Relaxed structures from a DFT study of Al on Ti's site paired with one Ti vacancy in Al2Ti (Cmmm)

They can include metastable forms and reference structures, such as a clean host or a free molecule. Learned potentials proposed many of the starting structures, and made any amorphous part.

A periodic cell (Al97Ti46), relaxed in r2SCAN:
143
Lattice="-7.8275 0 11.9742 -7.8275 0 -11.9742 7.8275 -12.0748 0" pbc="T T T"
Al 0.008 -12.071 -9.986
Al -1.958 -9.98 -9.992
Al -5.863 -2.094 -9.985
Al -1.954 -12.061 -7.994
Al 1.951 -12.069 -7.99
Ti -0.003 -10.152 -8.01
Al -3.9 -6.048 -7.994
Ti -5.857 -4.157 -7.994
Ti -7.829 -1.897 -7.972
Ti -1.961 -7.947 -7.935
Al 0.002 -12.07 -5.987
Al -1.956 -9.997 -5.986
Al 1.956 -9.997 -5.99
Al -3.92 -8.131 -5.988
Al 0.001 -8.126 -5.977
Al -5.869 -6.039 -5.994
Al -1.961 -6.048 -5.971
Al -7.824 -3.969 -6.009
Al -3.922 -3.954 -5.985
Al -9.779 -2.065 -6.021
Al -5.873 -2.087 -5.984
Ti -3.917 -10.188 -3.988
Ti 0.003 -10.192 -3.986
Ti 3.917 -10.174 -3.976
Ti -5.853 -7.945 -4.006
Ti -1.965 -7.939 -3.996
Ti 1.941 -7.944 -3.991
Al -7.819 -6.037 -4.017
Al -3.916 -6.048 -3.981
Al -0.006 -6.048 -3.981
Ti -1.964 -4.151 -4.002
Ti -5.83 -4.149 -4.021
Al -9.796 -3.939 -3.979
Ti -11.733 -1.895 -3.993
Ti -7.845 -1.929 -3.972
Ti -3.905 -1.884 -3.991
Al -9.782 -0.002 -3.992
Al -5.867 -0.005 -3.984
Al -9.782 -6.005 -2.062
Al -3.927 -12.071 -1.993
Al -5.878 -9.976 -1.991
Al -1.957 -10.001 -1.99
Al 1.958 -9.996 -1.991
Al -7.864 -8.053 -1.975
Al -3.913 -8.116 -1.998
Al -0.003 -8.127 -1.995
Al 3.935 -8.106 -1.999
Al -5.926 -6.028 -1.98
Al -1.95 -6.044 -1.993
Al 1.977 -6.04 -1.993
Al -7.795 -4.009 -2.006
Al -3.904 -3.967 -2.003
Al -0.004 -3.96 -1.989
Al -5.861 -2.103 -1.999
Al -1.954 -2.081 -1.994
Al -9.794 -2.018 -2.006
Al -7.816 -0.009 -1.991
Al -3.921 -0.002 -1.988
Al 5.874 -12.035 0.004
Ti -7.815 -10.152 -0.003
Ti -3.919 -10.187 0.002
Ti 0.003 -10.197 0.003
Ti 3.893 -10.183 -0.001
Ti -5.87 -7.918 -0.021
Ti -1.953 -7.933 0.004
Ti 1.965 -7.936 -0.016
Al -11.617 -6.143 -0.009
Ti -7.968 -5.975 -0.029
Al -3.9 -6.049 -0.001
Al 0.012 -6.048 0
Ti -1.955 -4.153 0.014
Ti 1.955 -4.159 0.012
Ti -5.806 -4.142 0.009
Al -9.837 -4.001 -0.017
Ti -7.859 -1.978 -0.019
Ti -11.708 -1.94 -0.019
Ti -3.9 -1.89 0.001
Ti -0.009 -1.884 0.001
Al -13.691 -0.009 -0.002
Al -9.782 -0.019 0.001
Al -5.881 -0.029 -0.002
Al -7.867 -8.044 1.948
Al -5.881 -9.967 1.987
Al -1.958 -9.996 1.991
Al 1.959 -9.991 1.988
Al -3.922 -8.114 1.998
Al 0.004 -8.127 1.997
Al 3.937 -8.106 1.984
Al -1.949 -6.054 1.994
Al 1.985 -6.053 1.985
Al -9.762 -6.01 2.021
Al -5.943 -6.04 1.964
Al -11.732 -3.978 2.032
Al -7.842 -4.017 2.005
Al -3.916 -3.969 2.009
Al 0.011 -3.961 1.994
Al -9.792 -2.087 2.038
Al -5.873 -2.107 1.995
Al -1.954 -2.083 2
Al -11.747 -0.009 1.985
Al -7.824 -0.02 1.983
Al -3.921 -0.008 1.993
Ti -1.959 -4.159 3.949
Ti -3.918 -10.191 3.975
Ti 0.003 -10.196 3.975
Ti 3.912 -10.178 3.972
Ti -5.867 -7.92 4.013
Ti -1.966 -7.936 4
Ti 1.954 -7.925 3.997
Al -7.837 -6.044 4.006
Al -3.921 -6.039 3.986
Al 0.001 -6.042 3.985
Ti -5.874 -4.154 4.01
Ti -11.743 -1.888 3.994
Ti -7.835 -1.918 3.974
Ti -3.905 -1.902 4.019
Al -9.783 -0.003 3.984
Al -5.872 -0.013 3.984
Ti -9.796 -4.132 4.076
Al -3.914 -12.068 5.987
Al -0.003 -12.073 5.986
Al 3.91 -12.067 5.987
Al -1.957 -9.991 5.972
Al 1.952 -9.999 5.98
Al -3.924 -8.124 5.982
Al 0.006 -8.124 5.971
Al -5.874 -6.037 6
Al -1.958 -5.993 5.996
Al -7.824 -3.957 6.002
Al -3.915 -3.965 5.986
Al -9.782 -2.074 5.998
Al -5.878 -2.088 5.998
Ti -1.962 -7.956 7.909
Al -1.955 -12.06 7.994
Al 1.946 -12.064 7.989
Ti -0.008 -10.152 8.006
Al -3.912 -6.036 7.986
Ti -5.903 -4.152 7.982
Ti -7.832 -1.881 7.992
Al 0.007 -12.067 9.99
Al -1.958 -9.976 9.988
Al -3.949 -3.975 9.95
Al -5.875 -2.091 9.981

A periodic cell (Al97Ti46), relaxed in r2SCAN:
143
Lattice="-7.8275 0 11.9742 -7.8275 0 -11.9742 7.8275 -12.0748 0" pbc="T T T"
Al -1.956 -9.992 -9.975
Al -5.879 -2.081 -9.967
Al -7.826 0 -9.973
Al -1.956 -12.066 -7.981
Al 1.959 -12.069 -7.984
Ti 0.003 -10.178 -7.98
Ti -1.96 -7.934 -7.987
Al -3.916 -6.046 -7.984
Ti -5.862 -4.155 -7.994
Ti -7.832 -1.898 -7.954
Al -3.917 -12.066 -5.98
Al 0.006 -12.061 -5.989
Al -1.959 -10 -5.985
Al 1.965 -9.988 -5.987
Al -3.91 -8.127 -5.988
Al -0.003 -8.124 -5.99
Al -5.873 -6.029 -5.979
Al -1.957 -6.039 -5.993
Al -7.826 -3.964 -5.998
Al -3.905 -3.958 -5.997
Al -9.785 -2.057 -6.008
Al -5.851 -2.086 -6
Ti -7.789 -1.904 -4.068
Al 1.966 -12.07 -3.991
Ti -3.896 -10.192 -3.978
Ti -0.004 -10.186 -3.991
Ti 3.909 -10.182 -3.977
Ti -5.854 -7.941 -3.988
Ti -1.956 -7.926 -3.994
Ti 1.942 -7.937 -3.993
Al -7.832 -6.005 -3.989
Al -3.911 -6.037 -3.986
Al -0.002 -6.038 -3.993
Ti -5.84 -4.13 -3.986
Ti -1.956 -4.15 -3.994
Ti -11.766 -1.915 -4.016
Ti -3.901 -1.889 -4
Al -9.777 -0.059 -3.962
Al -9.782 -3.805 -3.879
Al -5.864 -10.004 -1.997
Al -1.954 -10.001 -1.995
Al 1.948 -10.013 -1.991
Al -7.83 -8.111 -2.005
Al -3.909 -8.117 -1.994
Al -0.002 -8.128 -1.997
Al 3.915 -8.111 -2.004
Al -9.793 -5.991 -2.007
Al -5.885 -6.017 -1.999
Al -1.96 -6.035 -1.994
Al 1.973 -6.017 -2.004
Al -7.85 -3.957 -2.035
Al -0.005 -3.953 -1.991
Al -11.715 -3.91 -1.968
Al -3.909 -3.946 -1.984
Al -5.881 -2.075 -2.015
Al -1.953 -2.08 -1.998
Al -7.841 -0.064 -1.997
Al -11.709 -0.045 -1.995
Al -3.917 -0.004 -1.99
Al -7.933 -2.104 -0.085
Al 5.873 -12.071 0.003
Ti -7.827 -10.183 0.002
Ti -3.918 -10.181 -0.004
Ti -0.004 -10.2 -0.006
Ti 3.928 -10.175 0.004
Ti -9.787 -7.932 -0.002
Ti -5.88 -7.923 -0.017
Ti -1.956 -7.935 0.001
Ti 1.962 -7.932 -0.019
Al -7.834 -6.027 -0.005
Al -3.916 -6.034 -0.005
Al 0 -6.043 -0.004
Al 3.907 -6.037 -0.009
Ti -5.898 -4.114 0.013
Ti -1.953 -4.146 0.01
Ti 1.942 -4.144 0.016
Ti -11.766 -1.925 0.005
Ti -3.89 -1.892 -0.004
Ti 0.002 -1.886 -0.002
Al -13.694 -0.003 -0.005
Al -9.781 -0.049 -0.006
Al -5.879 -0.034 -0.005
Ti -9.786 -4.159 0.054
Al -5.868 -9.989 1.993
Al -1.952 -10.008 1.987
Al 1.949 -10.002 1.99
Al -7.823 -8.121 1.996
Al -3.914 -8.121 1.99
Al 0.001 -8.132 1.993
Al 3.903 -8.124 1.997
Al -9.793 -6.055 1.998
Al 1.955 -6.052 1.996
Al -5.868 -6.045 1.988
Al -1.961 -6.047 1.991
Al -11.752 -3.956 2
Al -7.83 -3.971 2.028
Al 0.001 -3.956 1.999
Al -3.92 -3.943 1.988
Al -9.79 -2.077 2.007
Al -5.883 -2.067 1.999
Al -1.954 -2.081 2.002
Al -11.738 -0.009 1.987
Al -7.831 -0.035 1.982
Al -3.918 -0.012 1.994
Al -1.957 -12.07 3.987
Ti -3.899 -10.186 3.974
Ti -0.003 -10.179 3.993
Ti 3.9 -10.19 3.98
Ti -5.855 -7.924 4.004
Ti -1.959 -7.928 3.995
Ti 1.942 -7.925 4.011
Al -7.828 -6.048 3.988
Al -3.914 -6.03 3.991
Al -0.005 -6.037 4
Ti -1.958 -4.153 3.953
Ti -9.782 -4.141 3.964
Ti -5.889 -4.134 3.959
Ti -11.749 -1.886 3.996
Ti -7.838 -1.879 4.023
Ti -3.899 -1.898 4.023
Al -5.875 -0.004 3.991
Al -3.91 -12.062 5.986
Al -0.001 -12.063 5.991
Al -1.96 -9.98 5.989
Al 1.958 -9.992 5.992
Al -3.909 -8.108 5.997
Al -0.006 -8.11 5.999
Al -5.87 -6.024 5.988
Al -1.96 -5.98 6.016
Al -7.836 -3.954 5.977
Al -3.918 -3.961 5.977
Al -9.79 -2.079 5.985
Al -5.879 -2.085 5.982
Al -1.956 -12.067 7.987
Al 1.956 -12.07 7.987
Ti -0.001 -10.177 7.981
Ti -1.96 -7.912 7.986
Al -3.908 -5.989 7.988
Ti -5.906 -4.133 7.977
Ti -7.829 -1.888 7.978
Al 0 -12.069 9.979
Al -1.954 -9.983 9.979
Al -5.863 -2.078 9.974

A periodic cell (Al97Ti46), relaxed in r2SCAN:
143
Lattice="-7.8275 0 11.9742 -7.8275 0 -11.9742 7.8275 -12.0748 0" pbc="T T T"
Al 0 -12.073 -9.98
Al -1.957 -9.988 -9.977
Al -5.872 -2.085 -9.977
Al -1.954 -12.068 -7.982
Al 1.959 -12.072 -7.976
Ti 0.01 -10.181 -7.98
Ti -1.952 -7.931 -7.99
Al -3.912 -6.04 -7.978
Ti -5.871 -4.155 -7.974
Ti -7.834 -1.903 -7.971
Al 0.02 -12.068 -5.985
Al 3.904 -12.068 -5.989
Al -1.953 -9.995 -5.991
Al 2.001 -9.956 -5.98
Al -3.906 -8.123 -5.994
Al 0.009 -8.117 -5.99
Al -5.874 -6.035 -5.972
Al -1.954 -6.038 -5.992
Al -7.834 -3.976 -5.983
Al -3.903 -3.956 -5.997
Al -9.784 -2.064 -6.021
Al -5.868 -2.088 -5.985
Ti -3.908 -10.185 -3.993
Ti 0.002 -10.184 -3.991
Ti 3.913 -10.188 -3.976
Ti 1.911 -7.962 -3.976
Ti -5.831 -7.946 -3.998
Ti -1.951 -7.93 -3.996
Al -7.837 -6.03 -3.993
Al -3.903 -6.04 -3.993
Al -0.001 -6.041 -3.993
Ti -5.817 -4.124 -3.991
Ti -1.955 -4.147 -3.993
Al -9.788 -3.953 -3.997
Ti -11.725 -1.909 -3.992
Ti -7.845 -1.914 -3.992
Ti -3.909 -1.892 -3.993
Al -9.782 -0.011 -3.992
Al -5.872 -0.006 -3.997
Al -3.923 -12.071 -1.999
Al -5.875 -9.984 -2.005
Al -1.958 -9.996 -1.991
Al 1.952 -9.996 -1.992
Al -7.851 -8.098 -2.025
Al -3.907 -8.121 -1.991
Al -0.009 -8.122 -1.983
Al 3.912 -8.109 -2.01
Al -9.784 -6.02 -2.034
Al -5.875 -6.038 -2.012
Al -1.956 -6.039 -1.991
Al 1.963 -6.035 -2.011
Al -11.739 -3.972 -2
Al -7.826 -3.97 -1.996
Al -3.904 -3.957 -1.986
Al -0.005 -3.954 -1.99
Al -9.785 -2.07 -1.961
Al -5.869 -2.089 -1.997
Al -1.955 -2.081 -1.993
Al -7.82 -0.003 -1.998
Al -3.922 -0.008 -1.995
Al -5.874 -12.072 -0.007
Al -1.958 -12.073 0.001
Ti -7.837 -10.168 -0.02
Ti -3.917 -10.183 0.005
Ti 0.002 -10.189 0
Ti 3.919 -10.174 -0.018
Ti -9.79 -7.922 0.035
Ti -5.879 -7.921 -0.01
Ti -1.957 -7.93 0.017
Ti 1.963 -7.919 -0.014
Al -11.734 -6.033 -0.007
Al -7.834 -6.037 -0.008
Al -3.914 -6.04 0
Al 0.001 -6.037 -0.003
Ti -5.87 -4.157 -0.004
Ti 1.963 -4.154 -0.008
Ti -1.959 -4.145 0.015
Ti -11.738 -1.899 -0.01
Ti -7.831 -1.902 -0.01
Ti -3.913 -1.889 0.001
Ti 0.001 -1.887 0.001
Al -5.871 -0.003 -0.004
Al -1.956 -0.001 0
Ti -9.783 -4.147 0.052
Al 3.915 -12.073 1.996
Al -5.875 -9.987 1.99
Al -1.953 -9.989 1.989
Al 1.959 -9.988 1.995
Al -7.822 -8.12 1.993
Al -3.921 -8.118 2.01
Al 0.016 -8.119 1.985
Al 3.905 -8.121 2
Al -9.783 -6.04 2.005
Al -5.865 -6.042 2.002
Al -1.962 -6.038 1.992
Al 1.959 -6.037 1.995
Al -11.749 -3.956 2.001
Al -7.814 -3.956 2.004
Al -3.922 -3.963 1.996
Al 0.008 -3.955 1.994
Al -9.783 -2.084 2.001
Al -5.868 -2.088 1.997
Al -1.958 -2.085 1.993
Al -11.743 -0.002 1.995
Al -7.827 -0.001 1.996
Ti -1.927 -7.938 3.94
Ti -1.964 -4.151 3.947
Al 1.954 -12.071 4
Ti -3.911 -10.166 3.982
Ti -0.01 -10.171 4.003
Ti 3.913 -10.185 3.991
Ti -5.877 -7.941 4
Ti 1.948 -7.92 4.005
Al -3.906 -6.09 4.032
Al -7.818 -6.042 3.995
Al -0.006 -6.033 3.997
Ti -5.856 -4.156 3.999
Ti -9.78 -4.147 3.979
Ti -11.742 -1.89 3.99
Ti -7.826 -1.889 3.993
Ti -3.91 -1.898 4.003
Al -9.788 0 3.99
Al -2.006 -9.987 5.94
Al -0.01 -12.064 5.989
Al 3.906 -12.07 5.989
Al 1.954 -9.989 5.991
Al -0.013 -8.103 5.992
Al -5.838 -6.064 5.998
Al -1.967 -6.035 6.034
Al -7.824 -3.965 5.978
Al -3.916 -3.965 5.987
Al -9.783 -2.081 5.981
Al -5.872 -2.079 5.989
Al -2.053 -8.101 7.9
Al -1.963 -12.063 7.978
Al 1.952 -12.069 7.979
Ti -0.036 -10.153 7.978
Al -3.894 -6.043 7.976
Ti -5.911 -4.127 7.982
Ti -7.832 -1.889 7.978
Al 0.004 -12.072 9.972
Al -1.961 -10.003 10.003
Al -5.873 -2.084 9.974

A periodic cell (Al97Ti46), relaxed in r2SCAN:
143
Lattice="-7.8275 0 11.9742 -7.8275 0 -11.9742 7.8275 -12.0748 0" pbc="T T T"
Al -5.867 -2.079 -9.98
Al -7.826 0.001 -9.983
Al -1.962 -10.006 -9.948
Al -1.957 -12.072 -7.985
Al 1.956 -12.072 -7.986
Ti -0.003 -10.168 -8.004
Ti -1.962 -7.921 -7.954
Al -3.913 -6.041 -7.983
Ti -5.846 -4.152 -8.009
Ti -7.828 -1.899 -7.969
Al 0.006 -12.068 -5.988
Al -1.956 -9.991 -5.99
Al 1.955 -9.993 -5.992
Al -3.916 -8.121 -5.988
Al -0.001 -8.119 -5.993
Al -5.87 -6.02 -5.982
Al -1.955 -6.031 -5.985
Al -7.819 -3.957 -6.005
Al -3.911 -3.955 -5.992
Al -9.786 -2.06 -6.027
Al -5.868 -2.09 -5.982
Al -3.916 0.001 -5.986
Al 1.961 -12.073 -3.986
Ti -3.912 -10.184 -3.993
Ti 0.008 -10.18 -3.99
Ti 3.917 -10.171 -4.001
Ti 1.925 -7.953 -4.002
Ti -5.85 -7.938 -4.001
Ti -1.95 -7.928 -3.994
Al -7.827 -6.007 -3.996
Al -3.908 -6.038 -3.989
Al 0.006 -6.038 -3.987
Ti -5.848 -4.144 -3.978
Ti -1.954 -4.149 -3.992
Al -9.795 -3.929 -3.993
Ti -11.725 -1.903 -3.991
Ti -7.847 -1.905 -3.993
Ti -3.912 -1.894 -3.991
Al -9.782 -0.002 -3.993
Al -3.922 -12.066 -1.999
Al 0.019 -12.065 -2
Al 3.904 -12.068 -1.995
Al -5.875 -9.986 -1.991
Al -1.954 -9.993 -1.995
Al 2.001 -9.954 -1.994
Al -7.843 -8.099 -2.021
Al -3.909 -8.121 -1.999
Al 0.01 -8.116 -1.993
Al 1.989 -6.064 -1.988
Al -9.803 -6.038 -2.013
Al -5.876 -6.035 -1.997
Al -1.955 -6.037 -1.994
Al -11.743 -3.968 -1.972
Al -7.838 -3.98 -1.978
Al -3.906 -3.957 -1.992
Al 0.004 -3.965 -1.99
Al -9.785 -2.06 -1.958
Al -5.871 -2.09 -2.002
Al -1.956 -2.082 -1.995
Al -9.869 -8.124 -0.067
Al -5.874 -12.068 -0.006
Al -1.956 -12.068 -0.004
Al 5.863 -12.065 -0.002
Ti -7.864 -10.155 -0.002
Ti -3.913 -10.18 0
Ti 0.002 -10.18 0.001
Ti 3.916 -10.18 0.01
Ti -5.863 -7.925 -0.023
Ti -1.954 -7.928 -0.001
Ti 1.935 -7.947 0.001
Al -7.836 -6.06 -0.005
Al 3.916 -6.082 -0.007
Al -3.911 -6.041 -0.002
Al 0.004 -6.043 0
Ti -9.789 -4.159 0.046
Ti -5.844 -4.136 0.011
Ti -1.957 -4.148 0.009
Ti 1.942 -4.14 0.013
Ti -11.737 -1.9 -0.016
Ti -7.835 -1.909 -0.019
Ti -3.915 -1.892 0
Ti -0.002 -1.888 -0.001
Al -5.874 -0.003 -0.009
Al -5.873 -9.978 1.987
Al -1.96 -9.99 1.998
Al 1.95 -9.99 1.998
Al -7.833 -8.111 2
Al -3.916 -8.12 1.999
Al -0.004 -8.121 2.007
Al 3.9 -8.117 2.009
Al -9.788 -6.081 1.986
Al -5.876 -6.057 1.99
Al 1.961 -6.054 1.991
Al -1.957 -6.046 1.996
Al -11.743 -3.968 1.992
Al -7.827 -3.965 1.993
Al -3.917 -3.957 1.997
Al 0.005 -3.954 1.995
Al -9.786 -2.092 1.996
Al -5.876 -2.083 1.995
Al -1.956 -2.081 1.995
Al -11.745 0 1.992
Al -7.828 -0.006 1.992
Al -3.921 -0.008 1.996
Ti -3.914 -10.185 3.992
Ti -0.004 -10.191 3.987
Ti 3.913 -10.174 3.973
Ti -5.848 -7.921 4.023
Ti -1.959 -7.925 4.01
Ti 1.934 -7.921 4.015
Al -7.829 -6.045 3.99
Al -3.913 -6.03 3.997
Al -0.002 -6.028 3.993
Ti -5.891 -4.155 3.968
Ti -1.96 -4.15 3.954
Ti -9.785 -4.146 3.981
Ti -11.74 -1.886 3.996
Ti -7.83 -1.889 3.995
Ti -3.914 -1.9 4.003
Al -9.786 -0.001 3.99
Al -5.873 -0.002 3.992
Al 0 -12.073 5.99
Al 3.908 -12.069 5.987
Al -1.954 -9.984 5.98
Al 1.954 -9.995 5.986
Al -3.913 -8.11 6.012
Al 0.006 -8.113 5.984
Al -5.863 -6.022 6
Al -1.959 -5.98 6.004
Al -7.825 -3.956 5.987
Al -3.923 -3.963 5.971
Al -9.783 -2.086 5.987
Al -5.872 -2.092 5.991
Ti -1.936 -7.927 7.931
Al 1.951 -12.071 7.989
Ti -0.014 -10.167 7.999
Al -3.904 -6.067 8.022
Ti -5.877 -4.146 8
Ti -7.829 -1.894 7.986
Al -9.787 -0.003 7.985
Al -2.004 -9.99 9.925
Al -0.012 -12.066 9.983
Al -5.872 -2.081 9.977

A periodic cell (Al97Ti46), relaxed in r2SCAN:
143
Lattice="-7.8275 0 11.9742 -7.8275 0 -11.9742 7.8275 -12.0748 0" pbc="T T T"
Al -1.96 -9.986 -9.981
Al -5.877 -2.087 -9.981
Al -7.829 -0.001 -9.982
Al -1.961 -12.073 -7.992
Ti -0.013 -10.193 -7.983
Ti -1.962 -7.928 -7.995
Al -3.919 -6.037 -7.98
Ti -5.876 -4.155 -7.977
Ti -7.84 -1.911 -7.971
Al -5.891 -0.01 -7.971
Al -1.967 -9.995 -5.994
Al 1.965 -9.964 -5.987
Al -3.912 -8.118 -5.993
Al -0.02 -8.123 -5.993
Al -5.888 -6.044 -5.982
Al -1.966 -6.034 -5.993
Al -7.836 -3.971 -5.996
Al -3.908 -3.958 -5.999
Al -9.792 -2.063 -6.023
Al -5.875 -2.091 -5.986
Al -7.825 -0.001 -5.985
Al -3.931 -0.021 -5.989
Ti -3.91 -10.186 -3.989
Ti -0.021 -10.194 -3.993
Ti 3.939 -10.165 -4.022
Ti -5.832 -7.95 -3.988
Ti -1.963 -7.927 -3.988
Ti 1.898 -7.949 -4.003
Al -7.831 -6.018 -3.994
Al -3.91 -6.035 -3.996
Al -0.011 -6.025 -4.004
Ti -5.835 -4.132 -4.008
Ti -1.958 -4.142 -3.992
Al -9.808 -3.961 -4.004
Ti -11.728 -1.903 -3.987
Ti -7.859 -1.919 -3.993
Ti -3.912 -1.89 -3.995
Al -9.79 -0.012 -3.986
Al -5.882 -0.003 -4.002
Al -3.917 -12.068 -1.985
Al 0 -12.072 -1.995
Al 3.908 -12.065 -2.013
Al -5.863 -9.989 -1.992
Al -1.961 -9.992 -1.987
Al 1.952 -9.992 -2.003
Al -7.827 -8.109 -2.004
Al -3.912 -8.117 -1.985
Al -0.006 -8.116 -1.996
Al 3.913 -8.107 -2.026
Al -9.791 -6.03 -2.045
Al -5.872 -6.03 -2.007
Al -1.96 -6.03 -1.993
Al 1.963 -6.03 -2.019
Al -11.749 -3.971 -1.995
Al -7.824 -3.972 -1.994
Al -3.911 -3.953 -1.991
Al -0.004 -3.953 -1.989
Al -9.79 -2.071 -1.956
Al -5.874 -2.088 -2.004
Al -1.955 -2.079 -1.998
Al -5.868 -12.066 0.004
Al -1.956 -12.063 0.015
Al 1.955 -12.065 -0.011
Al 5.872 -12.072 -0.006
Ti -7.83 -10.166 -0.013
Ti -3.908 -10.165 0.031
Ti -0.004 -10.164 0.016
Ti 3.92 -10.167 -0.02
Ti -9.791 -7.921 0.036
Ti -5.877 -7.92 -0.009
Ti -1.963 -7.925 -0.001
Ti 1.969 -7.92 -0.021
Al -7.832 -6.035 -0.007
Al -3.906 -6.041 0.014
Al -0.008 -6.044 0.007
Ti -9.789 -4.152 0.039
Ti -5.856 -4.162 0.011
Ti 1.95 -4.163 -0.001
Ti -1.958 -4.134 0.005
Ti -11.736 -1.9 -0.001
Ti -7.833 -1.9 -0.015
Ti -3.913 -1.881 -0.017
Ti 0.001 -1.882 -0.008
Al -3.922 -12.07 2.008
Al 0.012 -12.073 1.994
Al 3.913 -12.071 1.984
Al -5.873 -9.982 2.002
Al -1.951 -9.99 2.005
Al 1.956 -9.976 1.995
Al -7.819 -8.113 2.002
Al -0.013 -8.107 2.012
Al 3.902 -8.115 1.995
Al -1.959 -6.075 2.025
Al -9.787 -6.036 2.002
Al -5.854 -6.046 2.011
Al 1.944 -6.048 2.001
Al -11.753 -3.958 1.997
Al -7.819 -3.955 1.992
Al -3.913 -3.963 1.992
Al 0.002 -3.962 1.988
Al -9.782 -2.086 1.994
Al -5.864 -2.082 1.981
Al -1.958 -2.082 1.976
Al -3.892 -8.109 2.055
Ti -1.951 -4.13 3.93
Al -1.946 -12.07 3.988
Ti -3.922 -10.197 4.02
Ti 0.009 -10.177 3.997
Ti 3.912 -10.186 3.985
Ti -5.883 -7.929 4.017
Ti 1.954 -7.919 4.003
Al -3.858 -6.092 4.026
Al -0.065 -6.104 3.995
Al -7.829 -6.03 4
Ti -9.785 -4.144 3.977
Ti -5.873 -4.135 3.982
Ti -11.742 -1.889 3.985
Ti -7.824 -1.89 3.979
Ti -3.908 -1.895 3.991
Al -5.858 -0.006 3.988
Al 3.908 -12.069 5.986
Al -1.939 -10.082 5.964
Al 1.966 -9.988 5.981
Ti -3.838 -8.101 5.995
Al -0.014 -8.115 5.966
Al -5.833 -6.041 5.991
Al -1.967 -6 6.033
Al -7.832 -3.956 5.974
Al -3.928 -3.947 5.966
Al -9.783 -2.084 5.979
Al -5.87 -2.075 5.983
Al -7.808 -0.009 5.979
Al -1.94 -12.073 7.97
Ti 0.02 -10.18 7.98
Al -1.919 -8.138 7.953
Al -3.911 -6.057 7.951
Ti -5.909 -4.114 7.976
Ti -7.823 -1.895 7.983
Al -5.864 -0.002 7.984
Al -1.945 -10.005 10.001
Al -5.868 -2.084 9.983
Al -7.813 0 9.975
Al -3.91 -6.036 11.968
